Relaxed structures from a DFT study of the 90° Shockley partial in InP (F-43m)

They can include metastable forms and reference structures, such as a clean host or a free molecule. Learned potentials proposed many of the starting structures, and made any amorphous part.

A clean dipole's atoms and cell (144 In and 144 P atoms), relaxed in r2SCAN:
288
Lattice="20.4103 -20.5032 0.021 22.9027 20.5032 -0.0398 0 0 8.3535" pbc="T T T"
P 11.418 -10.666 0.022
P 21.138 -7.263 0.002
P 28.303 -7.267 0.001
In 8.952 -6.365 0.016
In 23.547 -6.4 0
In 30.702 -6.434 0.023
P 30.782 -3.867 0.009
P 37.692 -3.931 -0.001
P 8.852 -3.811 0.014
P 23.696 -3.838 -0.004
In 3.964 -2.978 0.006
In 18.931 -2.986 -0.003
In 1.106 0.427 0.002
In 8.184 0.406 0.034
P 36.877 2.936 -0.007
P 22.074 2.99 -0.011
In 17.378 3.899 -0.005
In 24.49 3.866 -0.013
P 17.442 6.443 0.004
P 24.601 6.421 -0.006
P 31.884 6.361 0.039
In 19.833 7.281 -0.005
In 27.021 7.267 0
In 34.308 7.254 -0.007
P 12.648 9.788 -0.014
P 19.842 9.832 0.003
P 27.054 9.828 -0.006
In 15.041 10.623 0.032
In 22.237 10.693 -0.009
In 29.473 10.687 0.008
P 29.441 13.249 -0.015
P 22.183 13.251 -0.015
In 17.391 14.023 -0.004
In 24.588 14.105 -0.021
In 19.638 17.492 -0.031
P 3.531 -0.441 0.066
In 31.867 3.782 0.113
P 15.005 13.172 0.088
In 14.546 0.593 0.195
In 33.184 -3.089 0.289
P 33.932 -0.617 0.902
In 12.056 0.594 1.462
P 36.005 -0.63 1.743
P 12.755 -3.718 1.928
In 12.674 -6.295 2.03
P 30.053 -0.499 2.006
In 25.39 0.446 1.991
In 40.846 0.448 2.039
P 11.425 3.038 2.012
In 6.755 3.895 2.031
In 13.787 3.94 2.046
In 9.064 7.279 2.029
In 23.224 17.511 2.049
P 22.839 20.057 2.046
P 17.623 -17.507 2.089
In 20.035 -16.648 2.094
P 19.912 -14.094 2.092
P 27.082 -14.061 2.066
In 15.031 -13.265 2.098
In 22.319 -13.242 2.091
P 15.037 -10.686 2.093
P 22.286 -10.685 2.088
P 29.448 -10.682 2.076
In 31.858 -9.903 2.088
In 10.216 -9.76 2.116
In 17.465 -9.823 2.095
In 24.685 -9.823 2.088
P 31.844 -7.363 2.093
P 17.518 -7.257 2.099
P 24.721 -7.267 2.086
P 10.233 -7.175 2.102
In 19.945 -6.404 2.092
In 27.12 -6.424 2.085
P 27.228 -3.864 2.076
P 5.222 -3.815 2.106
P 20.101 -3.844 2.097
In 36.514 -3.143 2.102
In 22.525 -2.968 2.08
In 29.623 -3.041 2.094
In 7.646 -2.913 2.141
In 15.282 -2.927 2.058
P 15.908 -0.441 2.116
P 22.95 -0.427 2.058
In 4.782 0.43 2.131
In 18.281 0.425 2.107
P 4.39 2.976 2.07
P 18.509 2.982 2.082
P 25.711 2.993 2.062
In 35.545 3.722 2.08
In 28.164 3.826 2.073
In 20.9 3.854 2.083
P 35.508 6.319 2.069
P 21.006 6.411 2.086
P 28.245 6.393 2.082
P 13.841 6.474 2.081
In 30.678 7.242 2.132
In 16.245 7.261 2.093
In 23.406 7.28 2.084
P 16.245 9.807 2.115
P 23.438 9.84 2.082
P 30.707 9.823 2.096
In 18.635 10.66 2.093
In 25.848 10.699 2.082
P 18.585 13.213 2.094
P 25.812 13.26 2.072
In 20.971 14.085 2.076
In 28.229 14.129 2.077
P 20.837 16.641 2.058
In 34.225 -6.543 2.223
P 7.236 -0.376 2.252
P 33.034 2.884 2.251
P 34.166 -4.003 2.41
In 32.354 0.416 2.652
P 12.321 -0.418 3.854
In 28.832 0.428 4.038
In 37.084 0.427 3.992
In 11.646 -2.883 4.088
P 26.448 -0.439 4.13
P 39.562 -0.438 4.056
P 14.924 2.972 4.119
P 36.849 2.97 4.149
P 7.875 3.104 4.141
In 39.289 3.839 4.13
In 10.266 3.937 4.111
P 10.256 6.48 4.119
P 24.437 16.648 4.142
In 19.637 17.525 4.134
P 21.227 -17.519 4.181
In 23.628 -16.661 4.183
P 16.276 -14.104 4.18
P 23.506 -14.107 4.179
In 25.901 -13.253 4.172
In 18.698 -13.247 4.179
P 11.422 -10.678 4.195
P 18.677 -10.687 4.177
P 25.853 -10.7 4.174
In 28.25 -9.874 4.169
In 13.835 -9.765 4.172
In 21.091 -9.832 4.176
P 21.141 -7.273 4.175
P 28.248 -7.332 4.174
P 13.862 -7.182 4.151
In 30.66 -6.596 4.187
In 16.313 -6.364 4.183
In 23.545 -6.404 4.172
In 9.032 -6.234 4.194
P 30.642 -4.071 4.166
P 37.703 -3.905 4.204
P 16.434 -3.801 4.19
P 23.688 -3.847 4.166
P 9.067 -3.629 4.199
In 3.938 -2.989 4.184
In 18.901 -2.965 4.178
In 26.092 -2.986 4.162
P 3.536 -0.447 4.174
P 19.366 -0.434 4.234
In 1.133 0.433 4.151
In 14.717 0.4 4.193
In 21.795 0.437 4.177
P 29.358 2.948 4.184
P 22.089 2.988 4.165
In 17.312 3.829 4.162
In 24.506 3.857 4.155
P 17.409 6.389 4.18
P 24.618 6.42 4.165
P 31.88 6.353 4.244
In 19.803 7.248 4.173
In 34.311 7.239 4.164
In 12.653 7.286 4.168
In 27.036 7.282 4.166
P 12.641 9.826 4.174
P 19.828 9.805 4.177
P 27.081 9.851 4.165
In 15.05 10.611 4.211
In 22.223 10.677 4.171
In 29.503 10.735 4.175
P 22.174 13.234 4.164
P 29.51 13.316 4.159
In 17.393 14.042 4.189
In 24.576 14.093 4.158
In 31.851 3.774 4.333
P 15.026 13.151 4.265
In 8.359 0.586 4.381
In 32.927 -3.127 4.489
P 32.254 -0.637 5.128
In 10.845 0.587 5.651
P 30.176 -0.632 5.949
P 36.121 -0.503 6.137
In 40.818 0.433 6.147
In 29.584 -3.127 6.239
In 25.362 0.46 6.247
P 11.431 3.036 6.175
In 20.891 3.84 6.249
In 13.822 3.855 6.222
In 28.13 3.856 6.245
P 13.835 6.412 6.238
In 9.066 7.274 6.22
P 25.803 13.243 6.243
In 20.971 14.093 6.249
In 28.218 14.106 6.241
P 20.833 16.652 6.226
In 23.222 17.522 6.227
P 22.847 20.072 6.193
P 17.599 -17.518 6.262
In 20.018 -16.662 6.267
P 19.902 -14.104 6.27
P 27.081 -14.067 6.274
In 22.311 -13.252 6.268
In 15.073 -13.221 6.268
P 15.053 -10.655 6.256
P 22.277 -10.693 6.267
P 29.449 -10.682 6.26
In 31.853 -9.881 6.289
In 10.219 -9.764 6.282
In 17.48 -9.813 6.264
In 24.676 -9.831 6.259
P 17.531 -7.255 6.256
P 24.707 -7.277 6.263
P 31.844 -7.339 6.3
P 10.233 -7.178 6.279
In 27.109 -6.452 6.265
In 19.955 -6.404 6.261
In 12.673 -6.298 6.264
P 27.191 -3.897 6.262
P 5.202 -3.844 6.263
P 20.107 -3.849 6.255
P 12.743 -3.715 6.269
In 36.506 -3.051 6.276
In 22.53 -2.976 6.257
In 7.613 -2.92 6.264
In 15.25 -2.912 6.3
P 6.991 -0.433 6.315
P 22.957 -0.438 6.262
In 4.622 0.424 6.297
In 18.123 0.431 6.308
P 4.381 2.982 6.257
P 18.486 2.977 6.255
P 25.692 3.005 6.254
In 35.638 3.845 6.279
In 6.756 3.886 6.257
P 21.001 6.4 6.258
P 28.234 6.416 6.263
P 35.557 6.405 6.254
In 16.229 7.243 6.27
In 23.404 7.267 6.252
In 30.665 7.268 6.307
P 16.241 9.793 6.297
P 23.434 9.827 6.256
P 30.702 9.841 6.271
In 18.634 10.646 6.266
In 25.845 10.683 6.253
P 18.593 13.198 6.266
In 34.236 -6.533 6.368
P 15.662 -0.376 6.417
P 33.219 2.94 6.432
P 34.19 -3.988 6.486
In 33.843 0.464 6.823
P 10.574 -0.436 8.028
In 29.13 0.436 8.192
In 37.359 0.404 8.17
In 25.894 -13.203 8.346
P 25.872 -10.654 8.349
In 28.277 -9.822 8.346
P 13.895 -7.229 8.328
In 16.336 -6.395 8.35
P 16.486 -3.842 8.345
In 26.102 -2.961 8.343
In 11.271 -2.903 8.26
P 19.367 -0.452 8.345
P 39.744 -0.455 8.28
P 26.645 -0.433 8.261
In 21.77 0.441 8.329
P 7.932 2.981 8.323
P 29.393 2.977 8.312
P 15.003 3.106 8.335
In 10.293 3.892 8.275
In 39.292 3.853 8.324
P 10.254 6.439 8.301
In 12.655 7.246 8.326
P 24.454 16.661 8.315
P 21.216 -17.522 8.357
In 23.614 -16.659 8.361
P 16.28 -14.091 8.361
P 23.51 -14.1 8.357
In 18.701 -13.238 8.36
P 18.675 -10.677 8.358
In 13.844 -9.798 8.352
In 21.091 -9.824 8.356

A clean dipole's atoms and cell (144 In and 144 P atoms), relaxed in r2SCAN:
288
Lattice="20.3945 -20.5077 0.0348 22.8488 20.5077 0.1482 0 0 8.3535" pbc="T T T"
P 17.78 -14.089 0.118
P 24.968 -14.109 0.112
In 20.194 -13.239 0.11
In 27.346 -13.225 0.096
P 20.166 -10.681 0.061
P 12.912 -10.646 0.093
In 15.345 -9.8 0.065
P 8.12 -7.175 0.088
In 10.538 -6.205 0.104
In 5.475 -2.964 0.138
P 9.347 3.07 0.131
In 4.689 3.842 0.141
P 16.468 13.186 0.127
P 22.693 -17.528 0.178
In 17.899 -16.644 0.176
P 10.567 -3.601 0.152
In 2.607 0.429 0.224
P 33.346 6.343 0.236
P 28.538 9.861 0.156
In 30.96 10.75 0.216
P 23.632 13.265 0.187
In 18.83 14.103 0.168
In 26.042 14.118 0.212
In 34.38 -3.176 0.288
P 5.022 -0.436 0.306
P 38.325 3.005 0.343
In 33.359 3.753 0.256
In 35.759 7.278 0.264
P 18.683 16.663 0.263
P 25.907 16.673 0.268
In 21.059 17.543 0.271
P 41.053 -0.419 0.405
In 38.618 0.454 0.473
In 9.815 0.563 0.594
P 33.796 -0.679 0.812
P 31.691 -0.675 1.592
In 12.426 0.566 1.676
P 17.238 -0.445 1.92
In 26.879 0.472 1.918
P 28.633 -3.887 2.014
P 14.316 -3.789 2.043
P 21.604 -3.838 2.042
In 31.034 -3.169 1.958
In 16.79 -2.972 2.037
In 24.012 -2.948 2.03
P 24.446 -0.408 1.984
In 19.656 0.428 1.986
In 15.232 3.858 2.041
P 23.749 -10.688 2.143
P 30.903 -10.676 2.108
In 18.971 -9.821 2.145
In 26.138 -9.82 2.131
P 33.308 -7.396 2.101
P 19.028 -7.262 2.096
P 26.165 -7.265 2.086
In 21.441 -6.396 2.088
In 28.562 -6.446 2.073
In 14.196 -6.346 2.101
P 19.938 2.979 2.051
P 27.172 3.016 2.057
P 12.848 3.078 2.073
In 29.628 3.837 2.075
In 22.34 3.867 2.062
P 15.308 6.407 2.072
P 22.453 6.427 2.121
In 10.526 7.293 2.079
In 17.693 7.256 2.104
In 24.859 7.297 2.146
In 12.929 10.578 2.08
P 14.139 -14.093 2.211
P 21.388 -14.102 2.203
In 16.565 -13.233 2.202
In 23.787 -13.246 2.195
P 16.55 -10.671 2.157
In 11.714 -9.732 2.18
P 11.739 -7.144 2.185
In 6.85 -6.352 2.177
P 6.76 -3.795 2.218
P 5.856 2.98 2.236
In 8.209 3.917 2.212
P 29.705 6.403 2.182
P 8.136 6.462 2.152
P 17.705 9.808 2.151
P 24.895 9.856 2.209
In 20.086 10.694 2.185
In 27.311 10.714 2.246
P 19.103 -17.509 2.27
In 21.511 -16.657 2.261
In 35.67 -6.51 2.254
In 9.178 -2.841 2.271
P 1.425 -0.435 2.31
In 32.137 7.255 2.31
P 32.159 9.84 2.309
P 20.027 13.253 2.252
P 27.28 13.276 2.297
In 22.419 14.118 2.279
P 35.577 -3.961 2.364
In 37.893 -2.976 2.396
In 6.2 0.432 2.404
P 34.656 2.928 2.39
In 37.085 3.85 2.421
P 22.267 16.674 2.352
In 24.667 17.529 2.362
In 42.246 0.447 2.486
P 37.414 -0.438 2.589
P 8.607 -0.366 2.655
In 34.952 0.403 2.782
P 13.631 -0.366 3.8
In 30.548 0.421 3.798
P 28.081 -0.418 3.98
In 16.058 0.414 3.997
P 32.092 -4.1 4.071
P 17.99 -3.842 4.128
P 25.164 -3.821 4.121
In 20.423 -2.974 4.128
In 13.122 -2.86 4.131
In 27.561 -2.948 4.095
P 20.837 -0.434 4.077
In 23.259 0.46 4.079
P 16.369 2.965 4.125
P 23.537 3.012 4.147
In 18.759 3.834 4.142
P 20.166 -10.681 4.238
P 27.307 -10.678 4.223
In 29.704 -9.871 4.196
In 15.346 -9.8 4.241
In 22.571 -9.82 4.228
P 22.62 -7.26 4.18
P 29.697 -7.331 4.167
P 15.398 -7.236 4.194
In 32.111 -6.623 4.181
In 17.833 -6.397 4.18
In 25.016 -6.382 4.171
P 30.877 2.945 4.156
In 25.96 3.883 4.151
In 11.705 3.959 4.176
P 18.868 6.394 4.189
P 26.069 6.442 4.231
P 11.717 6.493 4.163
In 14.13 7.243 4.162
In 21.256 7.279 4.213
P 14.128 9.782 4.172
In 16.512 10.637 4.241
P 17.78 -14.089 4.295
P 24.968 -14.109 4.289
In 20.194 -13.239 4.287
In 27.346 -13.225 4.273
P 12.913 -10.646 4.27
P 8.12 -7.175 4.265
In 10.537 -6.205 4.281
P 10.567 -3.601 4.329
In 5.475 -2.964 4.314
P 9.347 3.07 4.307
In 4.69 3.842 4.317
In 28.495 7.291 4.273
P 21.282 9.839 4.27
P 28.538 9.861 4.333
In 23.682 10.706 4.301
P 16.468 13.186 4.304
In 18.83 14.103 4.345
P 22.693 -17.528 4.354
In 17.899 -16.644 4.353
In 2.607 0.429 4.401
In 33.359 3.753 4.432
P 33.346 6.343 4.413
In 35.759 7.278 4.441
In 30.96 10.75 4.393
P 23.632 13.265 4.363
In 26.042 14.118 4.388
P 18.683 16.663 4.44
P 25.907 16.673 4.444
In 21.059 17.543 4.448
In 34.38 -3.176 4.464
P 5.022 -0.436 4.483
P 38.325 3.005 4.52
P 41.053 -0.419 4.582
In 38.618 0.454 4.65
In 9.815 0.563 4.771
P 33.796 -0.68 4.989
P 31.691 -0.675 5.769
In 12.426 0.566 5.853
In 31.034 -3.169 6.134
P 17.238 -0.445 6.097
In 26.88 0.472 6.094
In 28.562 -6.446 6.25
P 28.633 -3.887 6.191
P 14.316 -3.789 6.22
P 21.604 -3.837 6.219
In 16.79 -2.972 6.214
In 24.012 -2.947 6.207
P 24.446 -0.408 6.161
In 19.656 0.428 6.163
P 19.939 2.979 6.228
P 27.172 3.016 6.233
P 12.848 3.078 6.25
In 15.232 3.859 6.217
In 22.34 3.868 6.239
P 15.308 6.407 6.249
P 16.55 -10.671 6.334
P 23.749 -10.688 6.32
P 30.903 -10.676 6.285
In 18.971 -9.821 6.322
In 26.138 -9.82 6.308
P 33.308 -7.396 6.278
P 19.028 -7.262 6.273
P 26.165 -7.265 6.263
In 21.441 -6.396 6.265
In 14.196 -6.346 6.278
In 29.628 3.837 6.251
P 22.453 6.427 6.298
P 8.136 6.462 6.329
In 10.526 7.293 6.256
In 17.693 7.256 6.28
In 24.859 7.297 6.322
P 17.705 9.808 6.327
In 12.929 10.578 6.257
P 19.103 -17.509 6.447
In 21.511 -16.657 6.438
P 14.139 -14.093 6.388
P 21.388 -14.102 6.38
In 16.565 -13.233 6.378
In 23.788 -13.246 6.372
In 11.714 -9.732 6.357
P 11.739 -7.144 6.362
In 35.67 -6.51 6.43
In 6.85 -6.352 6.354
P 6.76 -3.795 6.395
In 9.178 -2.841 6.448
P 5.856 2.98 6.413
In 8.209 3.917 6.389
P 29.705 6.403 6.358
P 24.895 9.856 6.386
In 20.086 10.694 6.362
In 27.311 10.714 6.423
P 20.027 13.253 6.429
P 35.577 -3.961 6.541
P 1.425 -0.435 6.487
In 32.137 7.256 6.486
P 32.159 9.84 6.485
P 27.28 13.276 6.474
In 22.419 14.118 6.456
P 22.267 16.673 6.529
In 24.668 17.53 6.539
In 37.892 -2.976 6.573
In 6.2 0.432 6.581
P 34.657 2.928 6.567
In 37.086 3.85 6.598
In 42.246 0.447 6.663
P 8.607 -0.366 6.832
P 37.414 -0.438 6.766
In 34.952 0.403 6.959
P 13.632 -0.366 7.976
In 30.546 0.42 7.976
P 32.092 -4.099 8.248
P 28.08 -0.418 8.157
In 16.058 0.415 8.174
P 29.697 -7.331 8.343
In 25.016 -6.382 8.348
P 17.99 -3.842 8.305
P 25.164 -3.821 8.298
In 20.423 -2.974 8.305
In 13.122 -2.86 8.308
In 27.561 -2.948 8.271
P 20.837 -0.434 8.254
In 23.259 0.46 8.256
P 30.876 2.945 8.333
P 16.369 2.965 8.301
P 23.537 3.012 8.324
In 18.759 3.834 8.319
In 25.96 3.883 8.328
P 11.717 6.493 8.34
In 14.13 7.243 8.338
P 14.128 9.782 8.349
P 27.307 -10.678 8.399
In 29.704 -9.871 8.372
In 22.571 -9.821 8.405
P 22.62 -7.26 8.357
P 15.398 -7.236 8.37
In 32.112 -6.622 8.357
In 17.833 -6.397 8.357
In 11.705 3.959 8.352
P 18.868 6.394 8.366
P 26.069 6.442 8.407
In 21.256 7.279 8.389
In 28.495 7.291 8.449
P 21.282 9.839 8.447
In 16.512 10.637 8.418
In 23.682 10.706 8.477

A clean dipole's atoms and cell (144 In and 144 P atoms), relaxed in r2SCAN:
288
Lattice="20.3937 -20.507 0.2484 22.8532 20.507 0.4742 0 0 8.3535" pbc="T T T"
P 8.712 -7.179 0.114
In 13.503 -13.234 0.224
P 13.505 -10.651 0.198
In 12.298 3.953 0.236
In 18.491 -16.649 0.302
P 18.372 -14.094 0.277
In 20.786 -13.244 0.301
P 20.759 -10.686 0.308
In 15.938 -9.806 0.266
P 15.991 -7.242 0.284
In 18.426 -6.403 0.318
P 18.584 -3.848 0.34
In 21.018 -2.979 0.343
In 13.716 -2.867 0.316
P 16.963 2.959 0.325
In 19.353 3.828 0.347
In 14.725 7.237 0.282
P 21.432 -0.439 0.369
P 21.877 9.834 0.411
In 17.107 10.631 0.355
P 17.063 13.18 0.395
In 16.653 0.408 0.452
In 24.277 10.7 0.456
P 24.228 13.259 0.491
In 19.425 14.097 0.452
In 26.638 14.113 0.528
P 19.28 16.657 0.521
P 26.503 16.668 0.54
In 21.656 17.536 0.534
P 14.226 -0.372 0.634
P 33.943 6.338 0.643
In 31.556 10.745 0.597
In 34.975 -3.183 0.742
In 33.955 3.748 0.673
P 41.648 -0.424 0.819
P 38.921 3 0.778
In 39.213 0.449 0.906
P 34.39 -0.685 1.244
P 9.201 -0.369 1.761
P 32.283 -0.679 2.017
In 6.793 0.428 2.001
In 9.771 -2.845 2.147
P 2.018 -0.439 2.111
P 6.448 2.977 2.14
In 7.442 -6.357 2.194
P 7.353 -3.799 2.175
In 8.8 3.913 2.175
P 8.73 6.458 2.205
P 14.731 -14.098 2.323
In 12.306 -9.737 2.277
P 12.332 -7.149 2.252
In 27.475 0.467 2.331
P 13.441 3.07 2.342
In 11.12 7.288 2.309
P 11.103 9.826 2.285
In 13.523 10.572 2.339
In 19.989 -20.066 2.422
P 19.695 -17.513 2.393
In 22.103 -16.662 2.389
P 21.981 -14.106 2.391
In 17.157 -13.239 2.361
In 24.38 -13.25 2.414
P 17.143 -10.677 2.359
P 24.342 -10.691 2.427
In 19.564 -9.826 2.394
P 19.621 -7.267 2.408
In 14.79 -6.352 2.37
In 22.034 -6.401 2.429
P 29.227 -3.892 2.431
P 14.91 -3.795 2.408
P 22.198 -3.842 2.432
In 31.628 -3.173 2.394
In 17.384 -2.978 2.428
In 24.606 -2.952 2.426
P 25.041 -0.412 2.404
P 20.533 2.974 2.437
P 27.767 3.012 2.449
In 15.825 3.852 2.407
In 22.934 3.862 2.446
P 15.902 6.4 2.377
In 18.287 7.249 2.432
P 18.3 9.802 2.446
In 26.731 -9.824 2.461
P 26.758 -7.269 2.455
In 29.155 -6.451 2.488
P 17.832 -0.451 2.529
In 20.25 0.422 2.464
In 30.223 3.833 2.476
P 23.048 6.421 2.471
In 25.454 7.291 2.508
P 25.491 9.851 2.546
In 20.681 10.688 2.498
P 20.622 13.247 2.54
In 15.87 13.991 2.483
P 33.902 -7.401 2.556
P 30.301 6.399 2.565
In 27.907 10.709 2.598
P 27.877 13.271 2.619
In 23.015 14.112 2.579
P 22.863 16.668 2.62
In 25.264 17.524 2.627
In 32.733 7.251 2.713
P 32.756 9.835 2.696
P 36.173 -3.967 2.822
In 13.022 0.558 2.755
P 35.253 2.921 2.81
In 38.488 -2.983 2.863
In 37.682 3.844 2.855
P 38.008 -0.443 3.024
In 35.547 0.397 3.214
In 10.407 0.558 3.822
P 5.616 -0.439 4.102
In 3.201 0.424 4.191
In 31.142 0.416 4.22
In 5.282 3.838 4.231
P 8.712 -7.179 4.291
In 11.13 -6.209 4.326
P 11.161 -3.605 4.272
In 6.067 -2.968 4.253
P 9.939 3.068 4.26
In 13.503 -13.234 4.401
P 13.506 -10.651 4.375
In 15.938 -9.806 4.443
P 28.676 -0.423 4.394
In 12.298 3.953 4.413
P 12.312 6.487 4.407
P 14.723 9.776 4.436
P 23.284 -17.531 4.476
In 18.491 -16.649 4.479
P 18.372 -14.094 4.454
P 25.56 -14.112 4.503
In 20.786 -13.244 4.477
In 27.938 -13.228 4.539
P 20.759 -10.686 4.485
In 23.164 -9.825 4.514
P 23.213 -7.264 4.52
P 15.991 -7.242 4.461
In 18.426 -6.403 4.495
In 25.609 -6.387 4.54
P 32.687 -4.104 4.509
P 18.584 -3.847 4.517
P 25.758 -3.825 4.517
In 21.018 -2.979 4.52
In 28.155 -2.952 4.509
In 13.716 -2.867 4.493
P 21.432 -0.439 4.546
In 23.854 0.455 4.502
P 16.963 2.959 4.502
P 24.131 3.007 4.533
In 19.353 3.828 4.524
In 26.555 3.878 4.541
P 19.463 6.388 4.523
In 14.725 7.237 4.458
In 17.107 10.631 4.532
P 27.9 -10.682 4.553
In 30.297 -9.876 4.614
P 30.291 -7.336 4.585
In 32.705 -6.627 4.632
In 16.653 0.408 4.629
P 31.472 2.942 4.561
P 26.665 6.437 4.596
In 21.851 7.273 4.559
P 21.877 9.834 4.588
In 24.277 10.7 4.633
P 17.063 13.18 4.571
In 19.425 14.097 4.628
In 29.091 7.286 4.652
P 29.134 9.856 4.69
P 24.228 13.259 4.668
In 26.638 14.113 4.704
P 19.28 16.657 4.697
P 26.503 16.668 4.717
In 21.656 17.536 4.711
P 14.226 -0.372 4.811
In 33.955 3.748 4.849
P 33.943 6.338 4.82
In 31.556 10.745 4.773
In 34.975 -3.183 4.918
P 41.648 -0.424 4.996
P 38.921 3 4.955
In 39.213 0.449 5.083
P 34.39 -0.685 5.421
P 9.201 -0.369 5.939
P 32.283 -0.679 6.194
In 6.793 0.429 6.178
In 9.771 -2.845 6.324
P 2.018 -0.439 6.288
P 6.448 2.977 6.316
P 12.332 -7.149 6.429
In 7.442 -6.357 6.371
P 7.353 -3.799 6.352
In 8.8 3.913 6.352
P 8.73 6.458 6.381
P 14.731 -14.098 6.5
In 17.158 -13.239 6.538
P 17.143 -10.677 6.535
In 12.306 -9.737 6.453
In 14.79 -6.352 6.547
In 27.475 0.467 6.507
P 13.441 3.07 6.519
In 11.12 7.288 6.486
P 11.103 9.826 6.462
In 13.523 10.572 6.516
In 19.989 -20.066 6.599
P 19.695 -17.513 6.57
In 22.103 -16.662 6.566
P 21.981 -14.106 6.567
In 24.38 -13.25 6.591
P 24.342 -10.691 6.604
In 19.564 -9.826 6.571
In 26.731 -9.824 6.638
P 19.621 -7.267 6.585
P 26.758 -7.269 6.632
In 22.034 -6.401 6.606
P 29.227 -3.892 6.607
P 14.91 -3.795 6.584
P 22.198 -3.842 6.608
In 31.628 -3.173 6.571
In 17.384 -2.978 6.605
In 24.606 -2.952 6.603
P 25.041 -0.412 6.581
In 20.251 0.422 6.641
P 20.533 2.974 6.613
P 27.767 3.012 6.626
In 15.825 3.852 6.584
In 22.934 3.862 6.623
P 15.902 6.4 6.554
P 23.048 6.421 6.648
In 18.287 7.249 6.608
P 18.3 9.802 6.623
P 33.902 -7.401 6.733
In 29.155 -6.451 6.664
P 17.832 -0.451 6.706
In 30.223 3.833 6.653
P 30.301 6.399 6.742
In 25.454 7.291 6.684
P 25.491 9.851 6.722
In 20.681 10.688 6.675
P 20.622 13.247 6.716
In 15.87 13.991 6.66
In 27.907 10.709 6.775
P 27.877 13.271 6.796
In 23.015 14.112 6.756
P 22.863 16.668 6.797
In 25.264 17.524 6.803
In 13.022 0.558 6.932
In 32.733 7.25 6.889
P 32.756 9.835 6.872
P 36.173 -3.967 6.998
In 38.488 -2.983 7.04
P 35.253 2.921 6.987
In 37.682 3.844 7.032
P 38.008 -0.443 7.2
In 35.547 0.397 7.391
In 10.408 0.558 7.999
P 5.616 -0.439 8.278
P 11.161 -3.606 8.449
In 6.067 -2.968 8.43
In 3.2 0.424 8.368
In 31.142 0.416 8.397
P 9.939 3.068 8.436
In 5.282 3.838 8.408
In 11.13 -6.209 8.503
P 28.676 -0.423 8.57
P 12.312 6.487 8.584
P 14.723 9.776 8.613
P 23.284 -17.531 8.653
P 25.56 -14.112 8.68
In 27.938 -13.228 8.716
P 27.9 -10.682 8.73
In 23.164 -9.825 8.69
P 23.213 -7.264 8.696
In 25.609 -6.387 8.717
P 32.687 -4.104 8.686
P 25.758 -3.825 8.694
In 28.155 -2.952 8.686
In 23.854 0.455 8.679
P 31.472 2.942 8.737
P 24.131 3.007 8.71
In 26.555 3.878 8.718
P 19.463 6.388 8.7
In 21.851 7.273 8.736
In 30.297 -9.876 8.791
P 30.291 -7.336 8.762
In 32.705 -6.627 8.809
P 26.665 6.437 8.773
In 29.091 7.286 8.829
P 29.134 9.856 8.867

The stacking fault alone (6 In and 6 P atoms), relaxed in r2SCAN:
12
Lattice="3.6172 0 2.0884 2.4114 20.4799 0 0 0 4.1768" pbc="T T T"
In 2.411 7.255 2.088
P 2.411 9.813 2.088
In 4.823 10.665 2.088
P 4.823 13.223 2.088
In 2.411 17.489 2.088
P 2.411 20.054 2.088
In 1.206 0.43 4.177
P 1.206 2.994 4.177
In 3.617 3.845 4.177
P 3.617 6.403 4.177
In 3.617 14.075 4.177
P 3.617 16.633 4.177
